Relaxed structures: Cc Cu2SiS3(010) on Fd-3m Si(100)

3 cells of Cu2SiS3(010) on 8 of Si(100), with [101] along [011]; the film is strained by +4.5% and +0.6% in the plane and −1.4% along its normal. The learned potential PET-MAD placed the film on the substrate, for up to three pairs of terminations. DFT then relaxed up to 6 Å on each side of the interface, with the rest of the substrate held and the rest of the film rigid, and the same atoms of each slab alone.

The strained slab of Cc Cu2SiS3(010) alone (48 Cu, 72 S and 24 Si atoms), relaxed in r2SCAN+rVV10:
144
Lattice="-7.6806 0 0 -3.8403 -15.3612 0 0 0 33.6" pbc="T T F"
S -10.012 -14.666 6.575
S -6.169 -9.543 6.575
S -2.319 -4.426 6.572
S -5.896 -14.629 6.67
S -9.735 -9.509 6.67
S -5.884 -4.385 6.671
Si -7.94 -10.342 7.337
Cu -4.129 -10.28 7.31
Cu -7.956 -5.16 7.309
Si -4.09 -5.22 7.338
Si -0.262 -0.102 7.338
Cu -4.13 -0.04 7.309
Cu -9.899 -13.413 8.489
S -7.966 -12.111 8.46
Cu -6.052 -8.291 8.489
S -4.12 -6.99 8.46
Cu -2.227 -3.177 8.486
S -7.972 -1.871 8.46
Cu -5.995 -13.345 8.574
Cu -2.149 -8.226 8.573
Cu -6.002 -3.103 8.575
S -4.087 -12.045 8.725
S -7.924 -6.925 8.725
S -4.091 -1.805 8.725
Cu -7.871 -10.832 10.343
Cu -4.033 -5.711 10.343
Cu -0.192 -0.591 10.342
S -9.777 -14.67 10.432
Si -4.245 -10.819 10.424
S -5.935 -9.549 10.432
Si -8.086 -5.699 10.423
S -2.096 -4.429 10.433
Si -4.247 -0.579 10.424
S -6.15 -14.724 10.503
S -9.989 -9.604 10.503
S -6.149 -4.483 10.503
S -4.222 -12.168 12.18
S -8.062 -7.047 12.18
S -4.222 -1.927 12.18
Cu -9.827 -13.379 12.291
Si -6.157 -13.366 12.262
S -7.854 -12.108 12.27
Cu -5.986 -8.258 12.291
Si -2.317 -8.246 12.262
S -4.014 -6.987 12.27
Si -6.157 -3.125 12.262
Cu -2.146 -3.138 12.291
S -7.854 -1.867 12.27
S -6.012 -14.616 13.95
Cu -4.081 -10.764 14.024
S -9.853 -9.495 13.95
Cu -7.921 -5.644 14.024
S -6.012 -4.375 13.95
Cu -4.081 -0.524 14.024
Cu -7.926 -10.762 14.123
Cu -4.086 -5.642 14.123
Cu -0.246 -0.521 14.123
S -9.85 -14.615 14.194
S -6.01 -9.495 14.194
S -2.169 -4.374 14.194
Si -9.996 -13.366 15.882
Cu -5.986 -13.38 15.855
S -4.016 -12.11 15.877
Cu -2.145 -8.26 15.855
Si -6.156 -8.246 15.882
S -7.856 -6.99 15.877
Cu -5.985 -3.139 15.855
Si -2.316 -3.125 15.882
S -4.016 -1.869 15.877
S -8.06 -12.165 15.964
S -4.22 -7.045 15.964
S -8.06 -1.925 15.964
S -9.983 -14.728 17.637
S -6.142 -9.607 17.637
S -2.302 -4.487 17.637
S -5.934 -14.668 17.727
Si -8.077 -10.806 17.72
Cu -4.066 -10.818 17.748
S -9.775 -9.547 17.727
Cu -7.906 -5.698 17.748
Si -4.237 -5.686 17.72
S -5.934 -4.427 17.727
Cu -4.066 -0.578 17.748
Si -0.397 -0.565 17.72
S -7.933 -12.056 19.407
S -4.092 -6.935 19.407
S -7.933 -1.815 19.407
Cu -9.841 -13.325 19.481
Cu -6.001 -8.204 19.481
Cu -2.161 -3.084 19.481
Cu -6.006 -13.322 19.58
Cu -2.166 -8.202 19.58
Cu -6.006 -3.082 19.58
S -4.089 -12.055 19.651
S -7.93 -6.935 19.651
S -4.089 -1.814 19.651
S -9.776 -14.67 21.334
Cu -7.906 -10.82 21.312
Si -4.236 -10.806 21.339
S -5.936 -9.55 21.334
Si -8.076 -5.686 21.339
Cu -4.065 -5.699 21.312
S -2.096 -4.429 21.334
Si -4.236 -0.565 21.339
Cu -0.225 -0.579 21.312
S -6.14 -14.726 21.421
S -9.98 -9.605 21.421
S -6.14 -4.485 21.421
S -4.226 -12.166 23.099
S -8.066 -7.046 23.099
S -4.226 -1.926 23.099
Cu -9.812 -13.377 23.246
Si -6.157 -13.384 23.196
S -7.849 -12.114 23.166
Cu -5.972 -8.257 23.246
Si -2.317 -8.264 23.196
S -4.009 -6.993 23.166
Si -6.157 -3.143 23.196
Cu -2.131 -3.136 23.246
S -7.849 -1.873 23.166
S -6.006 -14.617 24.884
S -9.846 -9.496 24.884
S -6.006 -4.376 24.884
Cu -4.082 -10.816 25.004
Cu -7.923 -5.695 25.004
Cu -4.082 -0.575 25.004
S -9.879 -14.658 25.134
Cu -7.958 -10.867 25.103
S -6.038 -9.537 25.134
Cu -4.118 -5.747 25.103
S -2.198 -4.417 25.134
Cu -0.278 -0.626 25.103
Si -9.855 -12.929 26.307
Cu -6.047 -12.824 26.259
Si -6.015 -7.809 26.307
Cu -2.206 -7.704 26.259
Si -2.175 -2.688 26.307
Cu -6.047 -2.583 26.259
S -3.958 -12.076 26.935
S -7.799 -6.956 26.935
S -3.958 -1.835 26.935
S -8.091 -12.115 27.035
S -4.251 -6.995 27.035
S -8.091 -1.875 27.035
